Relaxed crystal structures

Mg4Te3Se (I-42m), relaxed in r2SCAN+rVV10:
{"group": "I-42m", "cell": {"a": 6.317, "c": 12.585}, "sites": [["Se", "2a", 0, 0, 0], ["Te", "2b", 0, 0, 0.5], ["Te", "4d", 0, 0.5, 0.25], ["Mg", "8i", 0.2364, 0.2364, 0.1195]]}

Cd4Te3Se (Pmm2), relaxed in r2SCAN:
{"group": "Pmm2", "cell": {"a": 4.566, "b": 9.136, "c": 6.433}, "sites": [["Cd", "1a", 0, 0, 0], ["Cd", "1b", 0, 0.5, 0.0339], ["Cd", "2h", 0.5, 0.2618, 0.4996], ["Te", "1c", 0.5, 0, 0.2595], ["Te", "2g", 0, 0.2578, 0.7588], ["Se", "1d", 0.5, 0.5, 0.2576]]}
